Relaxed structures from a DFT study of these cases:
- an O vacancy with added H and F near the interface of amorphous Al2O3 on amorphous InGaZnO4
- an O vacancy near the interface of amorphous Al2O3 on amorphous InGaZnO4

They can include metastable forms and reference structures, such as a clean host or a free molecule. Learned potentials proposed many of the starting structures, and made any amorphous part.

A periodic cell (Al52FGa20HIn20O157Zn20, charge +2), relaxed in r2SCAN:
271
Lattice="11 0 0 0 11 0 0 0 25.6374" pbc="T T T"
O 7.582 9.491 0.222
O 0.285 9.921 0.249
Ga 8.31 3.761 0.319
In 2.59 3.949 0.509
Zn 6.975 0.267 0.694
Zn 3.57 0.533 0.685
O 5.705 7.191 0.657
Ga 5.704 5.306 1.078
O 8.982 5.333 1.103
In 3.585 7.514 1.088
In 9.415 9.091 1.054
O 5.863 3.238 1.171
In 10.96 6.148 1.188
O 1.4 7.723 1.153
O 3.851 5.384 1.347
O 9.097 2.662 1.608
Zn 10.997 2.899 1.644
O 3.335 9.824 1.625
O 3.107 2.194 1.653
O 0.428 0.975 1.753
Zn 1.458 9.644 1.855
O 0.94 4.472 2.193
O 5.818 0.287 2.359
O 8.775 10.624 2.444
Ga 5.763 2.124 2.559
O 9.621 7.558 2.55
O 6.392 5.57 2.872
Zn 8.441 5.824 2.948
Ga 10.349 0.322 3.071
O 4.288 7.703 3.104
Ga 2.829 2.022 3.444
Zn 8.829 2.895 3.495
O 0.366 9.736 3.5
In 4.254 9.886 3.515
O 0.998 6.707 3.73
O 7.131 2.117 3.81
O 4.576 2.705 3.885
Zn 4.948 4.717 3.942
Ga 1.31 4.865 3.989
Ga 10.7 7.994 3.995
In 7.354 10.928 4.098
O 2.912 0.383 4.233
Zn 2.826 7.122 4.226
O 9.341 4.557 4.264
In 6.022 7.331 4.297
O 1.619 3.001 4.371
O 10.074 1.471 4.483
O 6 9.402 4.504
O 3.177 5.201 4.588
O 7.918 6.908 5.009
Zn 1.562 10.2 5.021
O 2.9 8.824 5.119
Ga 5.726 2.446 5.463
O 6.141 4.263 5.522
O 8.717 10.042 5.469
Zn 0.105 2.932 5.652
O 10.643 8.138 5.81
O 6.631 0.939 5.93
O 0.822 4.882 5.92
In 8.241 4.993 5.948
O 5.068 6.821 6.141
In 2.777 4.045 6.391
In 9.724 0.532 6.45
O 4.152 2.337 6.572
In 8.636 8.231 6.59
Zn 0.245 6.503 6.735
O 0.774 10.742 6.717
In 3.807 8.236 6.901
Zn 2.739 0.922 6.992
O 9.727 2.597 7.049
O 1.494 2.5 7.164
O 4.162 10.367 7.245
Zn 5.619 5.341 7.337
O 9.357 6.297 7.396
O 1.703 7.635 7.616
In 6.329 10.803 7.586
O 7.402 4.386 7.781
O 7.021 8.829 7.819
Ga 0.745 9.24 7.822
O 8.404 0.393 8.138
O 3.98 4.479 8.084
In 8.061 2.521 8.492
Ga 4.377 2.658 8.531
O 6.042 1.804 8.626
O 10.071 9.028 8.633
In 0.222 3.023 8.762
Zn 8.495 5.485 9.009
O 4.144 8.29 9.007
O 3.282 1.128 9.057
Ga 3.799 10.195 9.106
O 5.906 6.049 9.261
O 1.899 9.758 9.264
O 9.41 3.792 9.637
Zn 2.205 7.621 9.604
In 6.24 8.074 9.583
O 10.876 1.17 9.685
O 5.557 10.325 9.916
O 1.656 3.872 9.998
In 9.32 10.881 9.968
Zn 1.601 0.5 10.06
Ga 9.935 7.867 10.13
O 8.261 7.019 10.242
Ga 4.631 5.21 10.27
O 4.527 3.329 10.396
O 0.451 6.919 10.402
Zn 6.087 1.252 10.507
O 8.024 1.472 10.608
O 3.16 6.336 10.729
Ga 2.831 2.978 11.167
O 9.676 9.328 11.306
In 9.251 2.816 11.642
In 1.187 5.311 11.591
O 2.203 1.338 11.674
O 3.205 9.19 11.711
Zn 7.513 6.145 11.943
Zn 4.82 10.218 11.894
O 5.402 5.861 12.006
Ga 4.144 7.389 11.989
O 5.755 8.482 12.121
O 5.235 1.027 12.245
O 10.965 3.665 12.268
O 8.036 4.378 12.421
O 2.809 4.184 12.535
O 10.116 1.062 12.78
Ga 0.953 1.239 13.006
Ga 9.752 8.87 13.091
O 8.262 7.66 13.214
Ga 2.247 9.084 13.303
Zn 4.336 4.807 13.434
O 0.498 8.274 13.431
Ga 6.026 1.975 13.492
O 3.185 7.303 13.522
O 0.573 5.604 13.646
Ga 6.628 8.292 13.77
O 7.766 2.078 13.939
O 1.539 10.733 13.898
O 5.797 3.663 14.074
Al 0.072 3.977 14.057
Al 7.751 3.97 14.116
O 6.799 10.12 14.334
O 0.949 2.455 14.353
H 7.821 10.127 14.377
O 9.374 9.922 14.573
Al 0.632 6.978 14.651
In 9.478 1.129 14.83
O 9.445 3.752 14.854
O 7.427 5.526 15.035
O 3.143 9.227 15.069
O 5.705 7.585 15.246
O 4.118 5.67 15.332
Al 3.618 7.492 15.324
F 5.391 1.319 15.497
O 10.189 7.257 15.606
Al 1.982 10.435 15.641
O 3.066 3.404 15.802
O 1.955 6.784 15.762
Al 5.806 5.706 15.856
Al 6.406 10.889 15.93
Al 8.635 6.487 16.019
Al 1.41 2.507 16.095
O 0.673 4.263 16.058
Al 2.42 5.058 16.077
Al 9.808 8.988 16.094
O 2.293 1.004 16.295
O 8.154 8.236 16.345
O 0.452 9.705 16.338
O 8.019 0.331 16.359
O 10.576 1.888 16.53
Al 4.551 2.885 16.502
Al 9.855 3.604 16.695
O 5.763 4.111 16.796
O 5.529 9.713 16.817
Al 6.502 8.17 16.977
O 8.954 5.169 17.175
O 8.096 2.846 17.267
O 3.969 7.642 17.294
O 6.658 6.364 17.382
Al 7.313 4.37 17.642
O 2.733 10.15 17.655
O 2.544 5.2 17.847
Al 7.981 1.223 17.888
O 4.326 1.927 17.911
Al 4.175 9.284 17.875
O 1.579 2.593 18.064
Al 0.98 9.601 18.059
Al 2.644 1.04 18.151
Al 2.73 6.867 18.35
O 10.355 3.536 18.515
O 1.383 7.97 18.544
O 10.183 9.118 18.527
O 6.502 0.537 18.589
Al 10.933 1.814 18.689
Al 1.188 4.314 18.678
O 6.762 8.481 18.729
O 0.907 0.218 18.829
O 9.373 0.869 18.865
O 0.155 5.765 18.891
Al 9.498 5.065 19.248
Al 7.237 6.781 19.198
O 7.509 4.766 19.35
O 8.976 6.85 19.344
Al 10.722 7.454 19.281
Al 5.146 1.51 19.476
O 4.563 9.337 19.636
Al 9.502 10.305 19.68
Al 6.395 9.944 19.815
O 3.381 0.88 19.864
O 3.463 6.742 19.955
O 6.024 2.801 20.442
O 1.904 4.253 20.365
O 5.957 6.382 20.362
O 0.499 1.926 20.463
O 8.008 10.175 20.513
Al 0.997 0.202 20.741
Al 6.166 4.62 20.814
Al 4.854 7.756 20.765
O 5.604 0.35 20.856
O 2.092 9.769 20.854
O 9.809 4.715 20.963
O 0.14 7.488 21.005
Al 3.78 10.474 20.959
Al 2.971 5.484 21.088
O 10.475 10.359 21.096
O 6.222 8.779 21.449
Al 1.327 3.012 21.509
O 4.399 4.568 21.64
Al 6.626 1.659 21.834
Al 0.085 5.798 21.844
Al 1.684 8.188 21.793
O 3.632 8.258 22.02
O 1.851 6.296 22.182
Al 7.607 9.618 22.151
O 8.29 2.347 22.261
O 7.211 4.863 22.309
Al 8.896 4.209 22.41
O 1.021 0.477 22.547
O 2.719 2.457 22.511
O 0.471 3.997 22.662
O 3.897 10.948 22.758
Al 4.162 3.376 22.934
Al 10.626 10.248 22.894
O 6.991 0.103 23.004
O 9.077 9.086 23.002
O 5.632 2.409 23.128
O 9.799 5.953 23.101
Al 2.493 0.857 23.322
O 0.785 8.866 23.29
O 5.037 6.438 23.59
Al 6.595 5.768 23.717
Al 4.157 7.907 23.651
Al 9.29 7.471 23.782
Al 5.366 10.832 23.761
Al 8.738 1.743 23.887
O 10.021 0.542 24.198
O 9.339 3.554 24.216
O 7.589 7.177 24.201
O 5.371 9.125 24.255
Al 0.125 3.949 24.355
O 4.078 3.486 24.697
O 2.841 8.05 24.782
O 2.168 0.53 24.979
Al 5.733 2.652 25.025
Al 1.057 8.399 25.029
O 6.713 4.617 25.101
O 5.216 0.819 25.242
O 7.522 1.962 25.184
O 1.014 5.165 25.237
O 10.281 7.669 25.245
Al 6.568 8.231 25.213
O 0.614 2.585 25.357
Al 0.464 0.751 25.515

A periodic cell (Al52FGa20HIn20O157Zn20, charge +2), relaxed in r2SCAN:
271
Lattice="11 0 0 0 11 0 0 0 25.6374" pbc="T T T"
O 7.588 9.489 0.211
O 0.288 9.911 0.248
Ga 8.319 3.758 0.324
In 2.593 3.938 0.517
Zn 6.981 0.261 0.713
Zn 3.575 0.522 0.685
O 5.708 7.191 0.661
Ga 5.704 5.301 1.083
O 8.986 5.333 1.103
In 3.587 7.511 1.092
In 9.413 9.085 1.059
O 5.85 3.227 1.176
In 10.965 6.14 1.189
O 1.403 7.715 1.152
O 3.852 5.379 1.345
O 9.095 2.663 1.621
O 3.322 9.824 1.641
O 3.097 2.177 1.662
Zn 10.998 2.889 1.652
O 0.413 0.962 1.756
Zn 1.445 9.631 1.867
O 0.942 4.466 2.19
O 5.805 0.282 2.363
O 8.752 10.62 2.445
Ga 5.747 2.116 2.568
O 9.606 7.553 2.554
O 6.384 5.563 2.877
Zn 8.433 5.817 2.947
Ga 10.327 0.316 3.075
O 4.271 7.692 3.111
Ga 2.812 2.015 3.455
Zn 8.813 2.887 3.509
O 0.341 9.726 3.503
In 4.225 9.878 3.538
O 0.97 6.696 3.73
O 7.113 2.108 3.826
O 4.559 2.697 3.894
Zn 4.932 4.712 3.949
Ga 1.288 4.854 3.997
Ga 10.672 7.984 4.01
In 7.331 10.921 4.119
Zn 2.804 7.107 4.222
O 2.889 0.383 4.27
O 9.328 4.556 4.265
In 6.008 7.324 4.304
O 1.581 2.989 4.361
O 10.047 1.46 4.491
O 5.978 9.394 4.506
O 3.156 5.187 4.598
O 7.897 6.906 5.032
Zn 1.524 10.186 5.035
O 2.863 8.809 5.116
Ga 5.715 2.446 5.474
O 6.129 4.264 5.522
O 8.687 10.034 5.489
Zn 0.093 2.919 5.663
O 10.613 8.13 5.825
O 0.806 4.883 5.931
O 6.6 0.932 5.958
In 8.237 4.985 5.96
O 5.03 6.812 6.137
In 2.759 4.066 6.423
In 9.689 0.533 6.466
O 4.135 2.366 6.583
In 8.604 8.225 6.622
O 0.727 10.732 6.723
Zn 0.219 6.497 6.759
In 3.766 8.223 6.905
Zn 2.723 0.929 6.954
O 9.7 2.608 7.053
O 1.475 2.509 7.17
O 4.133 10.365 7.209
Zn 5.618 5.349 7.329
O 9.332 6.287 7.413
O 1.665 7.627 7.638
In 6.308 10.805 7.635
O 7.38 4.377 7.784
Ga 0.697 9.229 7.831
O 7.003 8.826 7.869
O 3.981 4.485 8.13
O 8.384 0.396 8.158
In 8.032 2.517 8.518
Ga 4.353 2.636 8.543
O 6.019 1.811 8.672
O 10.041 9.016 8.682
In 0.18 3.039 8.762
O 3.234 1.128 9.021
Zn 8.441 5.496 9.027
O 4.107 8.292 8.999
Ga 3.757 10.203 9.059
O 1.866 9.77 9.246
O 5.902 6.059 9.253
In 6.198 8.084 9.64
O 10.83 1.186 9.684
O 9.366 3.796 9.658
Zn 2.181 7.658 9.652
O 5.497 10.355 9.881
Zn 1.557 0.512 10.023
O 1.586 3.906 10.011
In 9.292 10.877 10.001
Ga 4.584 5.181 10.173
Ga 9.907 7.875 10.208
O 8.255 6.99 10.302
O 4.47 3.301 10.414
O 0.445 6.959 10.482
Zn 6.04 1.307 10.591
O 7.992 1.459 10.635
O 3.135 6.288 10.695
Ga 2.753 2.992 11.153
O 9.661 9.348 11.368
O 2.168 1.333 11.644
In 9.223 2.815 11.651
In 1.14 5.344 11.664
O 3.095 9.097 11.668
Zn 4.636 10.199 11.796
O 5.375 5.79 11.998
Zn 7.526 6.087 12.006
Ga 4.109 7.303 11.969
O 5.685 8.447 11.987
O 5.233 0.919 12.304
O 10.922 3.693 12.299
O 7.932 4.28 12.477
O 2.731 4.156 12.563
O 10.093 1.062 12.774
Ga 0.936 1.209 12.989
O 8.211 7.692 13.2
Ga 9.692 8.912 13.178
Zn 4.375 4.615 13.3
Ga 2.166 8.993 13.282
O 3.103 7.241 13.47
O 0.42 8.239 13.533
Ga 6.567 8.354 13.653
Ga 6.244 0.949 13.77
O 0.47 5.612 13.752
O 1.561 10.702 13.847
O 7.673 1.983 14.037
Al 0.045 3.946 14.09
Al 7.681 3.84 14.17
O 6.616 10.163 14.229
O 0.924 2.407 14.36
O 5.731 3.836 14.469
O 9.461 9.937 14.684
In 9.514 1.125 14.85
Al 0.519 6.973 14.8
O 9.43 3.581 14.876
O 7.552 5.501 15.022
O 3.157 9.176 15.026
O 5.684 7.489 15.123
Al 3.611 7.444 15.226
O 4.055 5.675 15.323
F 5.25 1.391 15.386
Al 5.812 5.476 15.512
Al 2.035 10.422 15.569
O 3.099 3.392 15.769
O 1.942 6.804 15.816
O 10.083 7.312 15.812
Al 7.123 10.056 15.917
Al 4.792 2.994 16.028
Al 1.473 2.501 16.078
O 0.694 4.236 16.066
Al 2.452 5.048 16.057
Al 8.505 6.523 16.18
Al 9.857 9.07 16.242
O 2.325 0.975 16.283
O 7.946 8.471 16.294
O 0.558 9.689 16.324
O 8.209 0.264 16.439
O 10.639 1.865 16.606
Al 9.876 3.568 16.712
O 5.64 9.682 16.785
O 5.752 4.243 16.886
Al 6.21 7.963 17.023
O 9.028 5.125 17.204
O 8.073 2.842 17.277
O 4.175 7.655 17.341
O 6.934 6.37 17.351
Al 7.329 4.407 17.646
O 2.804 10.142 17.651
O 4.437 2.253 17.844
O 2.6 5.189 17.841
Al 7.965 1.218 17.887
Al 4.286 9.364 17.859
Al 1.07 9.588 18.021
Al 2.599 0.981 18.109
O 1.663 2.585 18.062
H 3.935 3.04 18.127
Al 2.827 6.867 18.316
O 10.194 9.127 18.398
O 10.412 3.523 18.53
O 1.457 7.968 18.532
O 6.496 0.536 18.605
Al 10.945 1.795 18.638
Al 1.224 4.307 18.66
O 0.941 0.196 18.807
O 6.702 8.424 18.751
O 9.372 0.876 18.886
O 0.206 5.76 18.871
Al 9.54 5.063 19.211
Al 7.306 6.785 19.229
Al 10.79 7.442 19.239
O 9.044 6.878 19.316
O 7.556 4.79 19.367
Al 5.246 1.541 19.46
O 4.583 9.373 19.645
Al 9.517 10.288 19.636
O 3.515 0.911 19.703
Al 6.405 9.928 19.815
O 3.512 6.733 19.941
O 0.544 1.906 20.432
O 6.075 2.821 20.447
O 1.94 4.241 20.351
O 6.002 6.388 20.384
O 8.032 10.121 20.482
Al 0.981 0.192 20.744
Al 6.212 4.634 20.825
Al 4.88 7.762 20.758
O 2.152 9.832 20.849
O 5.635 0.378 20.872
O 9.838 4.74 20.941
Al 3.834 10.546 20.919
O 0.193 7.516 20.965
Al 2.997 5.484 21.078
O 10.49 10.311 21.06
Al 1.333 3.012 21.492
O 6.222 8.796 21.467
O 4.421 4.562 21.638
Al 0.101 5.822 21.818
Al 1.725 8.202 21.783
Al 6.656 1.672 21.85
O 3.635 8.222 22.016
Al 7.623 9.62 22.145
O 1.86 6.283 22.163
O 8.322 2.349 22.264
O 7.248 4.861 22.323
Al 8.942 4.217 22.404
O 1.002 0.473 22.544
O 2.73 2.438 22.484
O 0.457 3.971 22.651
O 3.91 10.96 22.736
Al 4.169 3.368 22.929
Al 10.628 10.233 22.887
O 7.015 0.104 23.003
O 9.091 9.08 22.993
O 5.648 2.414 23.131
O 9.822 5.968 23.079
Al 2.488 0.842 23.311
O 0.804 8.863 23.278
O 5.054 6.428 23.6
Al 4.165 7.893 23.649
Al 6.612 5.757 23.727
Al 9.298 7.468 23.784
Al 5.379 10.829 23.752
Al 8.752 1.745 23.896
O 10.025 0.531 24.199
O 9.352 3.56 24.226
O 7.601 7.172 24.206
O 5.374 9.121 24.247
Al 0.141 3.934 24.354
O 4.073 3.468 24.693
O 2.849 8.044 24.782
O 2.172 0.515 24.97
Al 5.736 2.645 25.031
Al 1.065 8.393 25.027
O 6.716 4.612 25.114
O 5.222 0.81 25.236
O 7.529 1.962 25.188
O 1.023 5.155 25.233
O 10.29 7.665 25.242
Al 6.57 8.227 25.211
O 0.622 2.571 25.361
Al 0.468 0.739 25.517

A periodic cell (Al52FGa20HIn20O157Zn20), relaxed in r2SCAN:
271
Lattice="11 0 0 0 11 0 0 0 25.6374" pbc="T T T"
O 7.588 9.494 0.184
O 0.304 9.92 0.208
Ga 8.295 3.781 0.318
In 2.571 3.947 0.491
O 5.682 7.173 0.596
Zn 7.032 0.281 0.725
Zn 3.59 0.533 0.702
In 9.423 9.099 1.036
O 5.839 3.239 1.145
Ga 5.685 5.295 1.072
O 8.955 5.359 1.08
In 3.57 7.513 1.087
O 1.391 7.727 1.129
In 10.949 6.153 1.203
O 3.832 5.387 1.293
O 3.092 2.203 1.628
O 9.096 2.677 1.576
Zn 10.995 2.892 1.648
O 3.338 9.8 1.581
O 0.414 0.969 1.725
Zn 1.46 9.647 1.85
O 0.942 4.471 2.157
O 5.792 0.293 2.31
O 8.754 10.658 2.366
Ga 5.754 2.127 2.546
O 9.622 7.569 2.52
O 6.376 5.556 2.84
Zn 8.424 5.844 2.955
Ga 10.333 0.315 3.052
O 4.273 7.689 3.086
Ga 2.812 2.031 3.425
Zn 8.825 2.899 3.481
O 0.354 9.738 3.473
In 4.24 9.874 3.493
O 0.997 6.717 3.67
O 7.138 2.103 3.763
O 4.561 2.699 3.863
Zn 4.954 4.715 3.958
Ga 1.3 4.875 3.963
Ga 10.693 7.993 3.981
O 2.87 0.361 4.135
In 7.34 10.929 4.076
O 9.36 4.562 4.226
Zn 2.821 7.124 4.249
O 1.586 3.007 4.327
In 6.007 7.322 4.299
O 10.064 1.482 4.438
O 5.998 9.39 4.448
O 3.167 5.201 4.551
O 7.925 6.89 4.95
Zn 1.557 10.203 5.021
O 2.91 8.836 5.108
O 8.736 10.041 5.396
Ga 5.675 2.439 5.468
O 6.144 4.238 5.497
Zn 0.075 2.967 5.617
O 10.647 8.14 5.788
O 6.537 0.896 5.866
O 0.813 4.913 5.882
In 8.25 4.981 5.931
O 5.046 6.825 6.138
In 9.725 0.538 6.411
In 2.752 4.078 6.383
O 4.09 2.343 6.546
In 8.623 8.236 6.556
O 0.783 10.755 6.724
Zn 0.243 6.521 6.751
In 3.815 8.274 6.918
Zn 2.677 0.934 7.041
O 9.682 2.633 6.989
O 1.45 2.522 7.13
O 4.099 10.408 7.287
Zn 5.615 5.391 7.374
O 9.352 6.304 7.371
O 1.712 7.654 7.618
In 6.29 10.809 7.575
O 7.368 4.437 7.769
O 6.992 8.827 7.783
Ga 0.753 9.257 7.845
O 3.968 4.508 8.046
O 8.374 0.421 8.072
In 8.03 2.549 8.429
O 6.015 1.834 8.547
Ga 4.354 2.697 8.492
O 10.067 9.026 8.628
In 0.197 3.043 8.729
Zn 8.47 5.529 8.992
O 4.145 8.327 9.028
O 3.227 1.205 9.105
Ga 3.782 10.239 9.169
O 5.929 6.072 9.328
O 1.884 9.787 9.311
O 9.379 3.817 9.58
Zn 2.264 7.629 9.594
In 6.271 8.127 9.62
O 10.776 1.245 9.778
O 5.532 10.392 9.931
In 9.246 10.846 9.906
O 1.674 3.846 9.957
Zn 1.501 0.514 10.078
Ga 9.979 7.868 10.14
O 8.324 7 10.294
Zn 6.046 1.313 10.446
O 4.564 3.335 10.365
Ga 4.699 5.208 10.361
O 0.525 6.948 10.411
O 7.987 1.471 10.598
O 3.226 6.365 10.767
Ga 2.858 2.908 11.088
O 9.787 9.349 11.311
In 9.272 2.819 11.513
In 1.293 5.333 11.526
O 2.143 1.328 11.697
O 3.319 9.241 11.806
Zn 7.504 6.16 11.967
Ga 4.211 7.414 12.024
O 5.856 8.411 12.03
Zn 4.997 10.236 12.01
O 5.411 5.79 12.117
O 5.214 1.129 12.185
O 10.888 3.837 12.161
O 2.818 4.134 12.444
O 7.976 4.324 12.434
O 10.121 1.236 12.887
Ga 0.977 1.242 13.088
Ga 9.8 8.843 13.068
O 8.299 7.666 13.251
Ga 2.292 9.09 13.327
O 0.569 8.22 13.445
Ga 6.045 1.987 13.462
Zn 4.241 4.803 13.465
O 3.249 7.3 13.564
Ga 6.705 8.459 13.749
O 0.857 5.511 13.76
Al 0.131 3.957 13.882
O 1.517 10.723 13.961
O 7.698 2.229 14.148
Al 8.02 4.019 14.142
O 6.39 10.237 14.103
O 5.271 3.359 14.335
O 1.07 2.564 14.361
O 9.525 9.899 14.542
Al 0.727 6.938 14.668
In 9.386 1.011 14.845
O 9.633 3.878 14.863
O 7.471 5.49 15.014
O 3.148 9.221 15.116
O 5.791 7.61 15.253
O 4.165 5.684 15.373
Al 3.669 7.5 15.35
O 10.238 7.184 15.572
F 5.343 1.253 15.729
Al 1.974 10.401 15.684
Al 6.367 10.803 15.731
O 3.053 3.42 15.895
Al 5.871 5.787 15.857
O 2.004 6.796 15.851
Al 8.67 6.468 16.031
Al 9.873 8.934 15.98
Al 1.444 2.517 16.132
Al 4.734 2.995 16.072
Al 2.47 5.072 16.15
O 7.955 0.245 16.304
O 2.305 0.98 16.335
O 8.246 8.238 16.349
O 0.466 9.649 16.402
O 10.595 1.869 16.48
O 0.74 4.253 16.457
Al 9.932 3.593 16.711
O 5.848 4.196 16.754
O 5.579 9.718 16.832
Al 6.591 8.218 16.976
O 8.128 2.793 17.223
O 8.975 5.135 17.18
O 4.022 7.64 17.319
O 6.748 6.425 17.373
Al 7.362 4.316 17.626
O 2.724 10.098 17.682
Al 7.962 1.161 17.815
O 4.447 2.359 17.919
O 2.66 5.187 17.924
Al 4.217 9.286 17.865
O 1.593 2.516 18.138
Al 0.968 9.531 18.119
Al 2.509 0.922 18.167
H 3.888 3.099 18.213
Al 2.792 6.868 18.37
Al 1.159 4.314 18.531
O 6.478 0.567 18.584
O 10.32 3.479 18.56
O 1.416 7.919 18.596
O 10.228 9.072 18.648
Al 10.907 1.788 18.735
O 6.835 8.516 18.74
O 9.359 0.803 18.815
O 0.893 0.177 18.864
O 0.134 5.74 18.865
Al 7.26 6.79 19.178
O 7.52 4.734 19.334
Al 9.497 5.031 19.269
Al 10.732 7.412 19.315
O 8.985 6.816 19.39
Al 5.22 1.541 19.461
O 4.59 9.326 19.634
O 3.501 0.864 19.693
Al 9.487 10.276 19.708
Al 6.399 9.945 19.824
O 3.497 6.75 19.985
O 1.877 4.252 20.312
O 5.982 6.383 20.339
O 0.479 1.887 20.5
O 6.063 2.8 20.456
O 7.994 10.215 20.543
Al 0.947 0.175 20.803
Al 6.188 4.621 20.796
Al 4.872 7.742 20.793
O 2.11 9.81 20.842
O 5.604 0.358 20.859
Al 3.812 10.491 20.928
O 9.828 4.687 20.98
O 0.163 7.46 21.028
Al 2.965 5.458 21.053
O 10.44 10.349 21.141
Al 1.322 3.032 21.473
O 6.233 8.773 21.455
O 4.399 4.536 21.584
Al 6.64 1.649 21.848
Al 1.707 8.18 21.8
Al 0.11 5.777 21.865
O 3.629 8.292 22.015
O 1.885 6.279 22.179
Al 7.602 9.62 22.172
O 8.298 2.337 22.264
O 7.217 4.864 22.294
O 2.725 2.428 22.438
Al 8.892 4.205 22.416
O 1.011 0.446 22.59
O 0.513 4.005 22.666
O 3.901 10.961 22.733
Al 4.158 3.362 22.898
Al 10.61 10.229 22.94
O 6.981 0.1 23.009
O 9.069 9.073 23.014
O 5.634 2.414 23.112
O 9.801 5.942 23.098
Al 2.498 0.858 23.319
O 0.788 8.848 23.279
O 5.038 6.439 23.473
Al 4.156 7.9 23.64
Al 6.583 5.765 23.699
Al 9.283 7.454 23.785
Al 5.357 10.831 23.766
Al 8.744 1.753 23.899
O 10.007 0.537 24.207
O 9.342 3.557 24.198
O 7.577 7.171 24.182
O 5.367 9.118 24.236
Al 0.123 3.957 24.353
O 4.052 3.48 24.654
O 2.838 8.024 24.758
O 2.191 0.549 24.977
Al 5.719 2.651 25.011
Al 1.06 8.382 25.023
O 6.693 4.61 25.068
O 5.207 0.829 25.221
O 7.515 1.968 25.173
O 0.995 5.184 25.222
O 10.278 7.668 25.229
Al 6.569 8.235 25.203
O 0.616 2.586 25.334
Al 0.481 0.753 25.511
